Relaxed structures: Fm-3m HoN(100) on P63/mmc LiNbO2(0001)

6 cells of HoN(100) on 10 of LiNbO2(0001), with [03-1] along [4-510]; the film is strained by +3.5% and −0.4% in the plane and −0.4% along its normal. The learned potential PET-MAD placed the film on the substrate, for up to three pairs of terminations. DFT then relaxed up to 6 Å on each side of the interface, with the rest of the substrate held and the rest of the film rigid, and the same atoms of each slab alone.

The interface (60 Ho, 40 Li, 60 N, 40 Nb and 80 O atoms), relaxed in r2SCAN+rVV10:
280
Lattice="-1.4481 -7.5244 0 8.6884 -5.0163 0 0 0 57.6" pbc="T T F"
Li 5.837 -10.01 6.977
Li -1.404 -7.502 6.977
Li 4.388 -7.502 6.977
Li 2.94 -4.994 6.977
Li 1.492 -2.486 6.977
O 5.822 -11.689 7.811
O 4.374 -9.181 7.811
O 2.926 -6.673 7.811
O 1.478 -4.165 7.811
O 0.03 -1.656 7.811
O 7.221 -9.209 7.884
O -0.019 -6.701 7.884
O 5.773 -6.701 7.884
O 4.325 -4.193 7.884
O 2.877 -1.685 7.884
Nb 2.886 -8.367 9.135
Nb 1.438 -5.859 9.135
Nb 7.23 -5.859 9.135
Nb -0.01 -3.351 9.135
Nb 5.782 -3.351 9.135
Nb 7.253 -10.864 9.197
Nb 0.013 -8.356 9.197
Nb 5.805 -8.356 9.197
Nb 4.357 -5.847 9.197
Nb 2.909 -3.339 9.197
O 1.465 -9.188 10.509
O 4.333 -9.203 10.474
O 7.257 -9.188 10.509
O 0.017 -6.68 10.509
O 2.885 -6.695 10.474
O 5.809 -6.68 10.509
O 1.437 -4.187 10.474
O 4.361 -4.172 10.509
O 7.229 -4.187 10.474
O -0.012 -1.679 10.474
Li 2.909 -10.027 11.741
Li 5.793 -10.038 11.748
Li 1.461 -7.519 11.741
Li 4.345 -7.53 11.748
Li 7.253 -7.519 11.741
Li 0.013 -5.011 11.741
Li 2.896 -5.022 11.748
Li 5.805 -5.011 11.741
Li 1.448 -2.514 11.748
Li 0 -0.006 11.748
O 7.24 -10.869 13.012
O 2.896 -8.361 13.012
O 5.792 -8.36 13.012
O 1.448 -5.852 13.012
O 4.344 -5.852 13.012
O 7.24 -5.852 13.012
O 0 -3.344 13.012
O 2.896 -3.344 13.012
O 5.792 -3.344 13.012
O 1.448 -0.836 13.012
Nb 4.344 -9.197 14.336
Nb 7.24 -9.196 14.336
Nb 0 -6.688 14.336
Nb 2.896 -6.688 14.336
Nb 5.792 -6.688 14.336
Nb 1.448 -4.18 14.336
Nb 4.344 -4.18 14.336
Nb 7.24 -4.18 14.336
Nb 0 -1.672 14.336
Nb 2.896 -1.672 14.336
O 7.24 -10.869 15.659
O 2.896 -8.361 15.659
O 5.792 -8.36 15.659
O 1.448 -5.852 15.659
O 4.344 -5.852 15.659
O 7.24 -5.852 15.659
O 0 -3.344 15.659
O 2.896 -3.344 15.659
O 5.792 -3.344 15.659
O 1.448 -0.836 15.659
Li 5.792 -10.033 16.927
Li 1.448 -7.524 16.927
Li 4.344 -7.524 16.927
Li 7.24 -7.524 16.927
Li 0 -5.016 16.927
Li 2.896 -5.016 16.927
Li 5.792 -5.016 16.927
Li 1.448 -2.508 16.927
Li 4.344 -2.508 16.927
Li 0 0 16.927
O 4.344 -9.197 18.195
O 7.24 -9.196 18.195
O 0 -6.688 18.195
O 2.896 -6.688 18.195
O 5.792 -6.688 18.195
O 1.448 -4.18 18.195
O 4.344 -4.18 18.195
O 7.24 -4.18 18.195
O 0 -1.672 18.195
O 2.896 -1.672 18.195
Nb 7.24 -10.869 19.519
Nb 2.896 -8.361 19.519
Nb 5.792 -8.36 19.519
Nb 1.448 -5.852 19.519
Nb 4.344 -5.852 19.519
Nb 7.24 -5.852 19.519
Nb 0 -3.344 19.519
Nb 2.896 -3.344 19.519
Nb 5.792 -3.344 19.519
Nb 1.448 -0.836 19.519
O 4.344 -9.197 20.842
O 7.24 -9.196 20.842
O 0 -6.688 20.842
O 2.896 -6.688 20.842
O 5.792 -6.688 20.842
O 1.448 -4.18 20.842
O 4.344 -4.18 20.842
O 7.24 -4.18 20.842
O 0 -1.672 20.842
O 2.896 -1.672 20.842
Li 7.239 -12.536 22.121
Li 2.903 -10.036 22.131
Li 5.787 -10.037 22.129
Li 1.456 -7.523 22.123
Li 4.355 -7.53 22.133
Li 7.234 -7.521 22.12
Li -0.008 -5.022 22.096
Li 2.913 -5.025 22.104
Li 5.8 -5.024 22.131
Li 1.453 -2.494 22.098
O -0.008 -3.338 23.341
O 4.352 -10.868 23.421
O 7.234 -10.879 23.392
O 0.011 -8.354 23.389
O 2.908 -8.367 23.419
O 5.787 -8.358 23.41
O 1.462 -5.876 23.363
O 4.363 -5.862 23.399
O 7.234 -5.852 23.404
O 2.927 -3.337 23.368
Nb 1.452 -4.18 24.627
Nb 4.355 -9.193 24.748
Nb 7.252 -9.196 24.7
Nb 0.009 -6.681 24.712
Nb 2.919 -6.681 24.727
Nb 4.349 -4.202 24.73
Nb 7.242 -4.193 24.736
Nb 0.007 -1.68 24.698
Nb 2.897 -1.679 24.724
Nb 5.792 -6.688 24.762
O -0.001 -3.341 25.94
O 5.824 -8.357 26.033
O 7.259 -5.876 26.028
O 1.442 -5.781 26.016
O 4.313 -5.835 25.993
O 2.828 -3.376 26.022
O 4.389 -10.868 26.114
O 7.273 -10.905 26.081
O 0.046 -8.353 26.077
O 2.905 -8.402 26.109
Li 5.976 -9.894 26.989
Li 1.609 -7.349 26.993
Li 4.27 -2.747 26.994
Li -0.024 -0.212 26.989
Li 1.187 -4.032 27.067
Ho 7.256 -7.531 28.717
Ho 3.961 -8.356 28.823
Ho 6.316 -4.263 28.827
N 6.151 -9.687 28.892
N 1.813 -7.194 28.908
Ho -0.4 -5.865 28.899
N 8.572 -5.493 28.897
Ho 3.061 -5.108 28.859
N 0.908 -3.868 28.919
N 4.238 -2.995 28.903
Ho 1.992 -1.735 28.896
N 5.209 -6.351 28.969
Ho 6.124 -9.655 31.195
N 3.956 -8.416 31.184
N 7.346 -7.58 31.17
Ho 1.8 -7.162 31.218
Ho 5.183 -6.335 31.23
N -0.39 -5.896 31.183
Ho 8.52 -5.496 31.203
N 3.015 -5.086 31.184
N 6.37 -4.231 31.183
Ho 0.808 -3.808 31.21
Ho 4.217 -2.983 31.209
N 2.02 -1.727 31.183
N 6.134 -9.67 33.616
Ho 3.962 -8.416 33.616
Ho 7.341 -7.58 33.616
N 1.789 -7.162 33.616
N 5.168 -6.326 33.616
Ho -0.383 -5.908 33.616
N 8.547 -5.49 33.616
Ho 2.996 -5.072 33.616
Ho 6.375 -4.236 33.616
N 0.824 -3.818 33.616
N 4.203 -2.982 33.616
Ho 2.031 -1.728 33.616
Ho 6.134 -9.67 36.028
N 3.962 -8.416 36.028
N 7.341 -7.58 36.028
Ho 1.789 -7.162 36.028
Ho 5.168 -6.326 36.028
N -0.383 -5.908 36.028
Ho 8.547 -5.49 36.028
N 2.996 -5.072 36.028
N 6.375 -4.236 36.028
Ho 0.824 -3.818 36.028
Ho 4.203 -2.982 36.028
N 2.031 -1.728 36.028
N 6.134 -9.67 38.44
Ho 3.962 -8.416 38.44
Ho 7.341 -7.58 38.44
N 1.789 -7.162 38.44
N 5.168 -6.326 38.44
Ho -0.383 -5.908 38.44
N 8.547 -5.49 38.44
Ho 2.996 -5.072 38.44
Ho 6.375 -4.236 38.44
N 0.824 -3.818 38.44
N 4.203 -2.982 38.44
Ho 2.031 -1.728 38.44
Ho 6.134 -9.67 40.852
N 3.962 -8.416 40.852
N 7.341 -7.58 40.852
Ho 1.789 -7.162 40.852
Ho 5.168 -6.326 40.852
N -0.383 -5.908 40.852
Ho 8.547 -5.49 40.852
N 2.996 -5.072 40.852
N 6.375 -4.236 40.852
Ho 0.824 -3.818 40.852
Ho 4.203 -2.982 40.852
N 2.031 -1.728 40.852
N 6.134 -9.67 43.265
Ho 3.962 -8.416 43.265
Ho 7.341 -7.58 43.265
N 1.789 -7.162 43.265
N 5.168 -6.326 43.265
Ho -0.383 -5.908 43.265
N 8.547 -5.49 43.265
Ho 2.996 -5.072 43.265
Ho 6.375 -4.236 43.265
N 0.824 -3.818 43.265
N 4.203 -2.982 43.265
Ho 2.031 -1.728 43.265
Ho 6.134 -9.67 45.677
N 3.962 -8.416 45.677
N 7.341 -7.58 45.677
Ho 1.789 -7.162 45.677
Ho 5.168 -6.326 45.677
N -0.383 -5.908 45.677
Ho 8.547 -5.49 45.677
N 2.996 -5.072 45.677
N 6.375 -4.236 45.677
Ho 0.824 -3.818 45.677
Ho 4.203 -2.982 45.677
N 2.031 -1.728 45.677
N 6.128 -9.669 48.144
Ho 3.966 -8.418 48.125
Ho 7.344 -7.582 48.125
N 1.784 -7.161 48.144
N 5.163 -6.325 48.144
Ho -0.379 -5.909 48.125
N 8.542 -5.489 48.144
Ho 3 -5.073 48.125
Ho 6.379 -4.237 48.125
N 0.819 -3.817 48.144
N 4.197 -2.981 48.144
Ho 2.035 -1.729 48.125
Ho 6.133 -9.672 50.497
N 3.957 -8.419 50.464
N 7.336 -7.583 50.464
Ho 1.789 -7.164 50.497
Ho 5.168 -6.328 50.497
N -0.387 -5.911 50.464
Ho 8.546 -5.492 50.497
N 2.992 -5.075 50.464
N 6.371 -4.239 50.464
Ho 0.823 -3.82 50.497
Ho 4.202 -2.984 50.497
N 2.027 -1.73 50.464

The strained slab of Fm-3m HoN(100) alone (60 Ho and 60 N atoms), relaxed in r2SCAN+rVV10:
120
Lattice="-1.4481 -7.5244 0 8.6884 -5.0163 0 0 0 35.84" pbc="T T F"
N 6.151 -9.677 7.189
Ho 3.99 -8.429 7.152
Ho 7.368 -7.593 7.152
N 1.807 -7.169 7.189
N 5.186 -6.333 7.189
Ho -0.354 -5.921 7.152
N 8.565 -5.497 7.189
Ho 3.024 -5.085 7.152
Ho 6.403 -4.249 7.152
N 0.842 -3.825 7.189
N 4.22 -2.989 7.189
Ho 2.059 -1.741 7.152
Ho 6.16 -9.682 9.486
N 3.986 -8.427 9.466
N 7.364 -7.59 9.466
Ho 1.816 -7.174 9.486
Ho 5.195 -6.338 9.486
N -0.359 -5.919 9.466
Ho 8.573 -5.502 9.486
N 3.02 -5.082 9.466
N 6.399 -4.247 9.466
Ho 0.851 -3.83 9.486
Ho 4.229 -2.994 9.486
N 2.055 -1.738 9.466
N 6.159 -9.681 11.892
Ho 3.986 -8.427 11.892
Ho 7.365 -7.591 11.892
N 1.814 -7.173 11.892
N 5.193 -6.337 11.892
Ho -0.358 -5.919 11.892
N 8.572 -5.501 11.892
Ho 3.021 -5.083 11.892
Ho 6.4 -4.247 11.892
N 0.849 -3.829 11.892
N 4.228 -2.993 11.892
Ho 2.056 -1.739 11.892
Ho 6.159 -9.681 14.304
N 3.986 -8.427 14.304
N 7.365 -7.591 14.304
Ho 1.814 -7.173 14.304
Ho 5.193 -6.337 14.304
N -0.358 -5.919 14.304
Ho 8.572 -5.501 14.304
N 3.021 -5.083 14.304
N 6.4 -4.247 14.304
Ho 0.849 -3.829 14.304
Ho 4.228 -2.993 14.304
N 2.056 -1.739 14.304
N 6.159 -9.681 16.716
Ho 3.986 -8.427 16.716
Ho 7.365 -7.591 16.716
N 1.814 -7.173 16.716
N 5.193 -6.337 16.716
Ho -0.358 -5.919 16.716
N 8.572 -5.501 16.716
Ho 3.021 -5.083 16.716
Ho 6.4 -4.247 16.716
N 0.849 -3.829 16.716
N 4.228 -2.993 16.716
Ho 2.056 -1.739 16.716
Ho 6.159 -9.681 19.129
N 3.986 -8.427 19.129
N 7.365 -7.591 19.129
Ho 1.814 -7.173 19.129
Ho 5.193 -6.337 19.129
N -0.358 -5.919 19.129
Ho 8.572 -5.501 19.129
N 3.021 -5.083 19.129
N 6.4 -4.247 19.129
Ho 0.849 -3.829 19.129
Ho 4.228 -2.993 19.129
N 2.056 -1.739 19.129
N 6.159 -9.681 21.541
Ho 3.986 -8.427 21.541
Ho 7.365 -7.591 21.541
N 1.814 -7.173 21.541
N 5.193 -6.337 21.541
Ho -0.358 -5.919 21.541
N 8.572 -5.501 21.541
Ho 3.021 -5.083 21.541
Ho 6.4 -4.247 21.541
N 0.849 -3.829 21.541
N 4.228 -2.993 21.541
Ho 2.056 -1.739 21.541
Ho 6.159 -9.681 23.953
N 3.986 -8.427 23.953
N 7.365 -7.591 23.953
Ho 1.814 -7.173 23.953
Ho 5.193 -6.337 23.953
N -0.358 -5.919 23.953
Ho 8.572 -5.501 23.953
N 3.021 -5.083 23.953
N 6.4 -4.247 23.953
Ho 0.849 -3.829 23.953
Ho 4.228 -2.993 23.953
N 2.056 -1.739 23.953
N 6.153 -9.68 26.421
Ho 3.99 -8.428 26.401
Ho 7.369 -7.592 26.401
N 1.809 -7.172 26.421
N 5.188 -6.336 26.421
Ho -0.354 -5.92 26.401
N 8.566 -5.5 26.421
Ho 3.025 -5.084 26.401
Ho 6.404 -4.248 26.401
N 0.844 -3.828 26.421
N 4.222 -2.992 26.421
Ho 2.06 -1.74 26.401
N 3.982 -8.43 28.74
N 7.361 -7.594 28.74
N -0.362 -5.921 28.74
N 3.017 -5.085 28.74
N 6.396 -4.249 28.74
N 2.051 -1.741 28.74
Ho 6.158 -9.683 28.773
Ho 1.814 -7.175 28.773
Ho 5.192 -6.339 28.773
Ho 8.571 -5.503 28.773
Ho 0.848 -3.831 28.773
Ho 4.227 -2.995 28.773
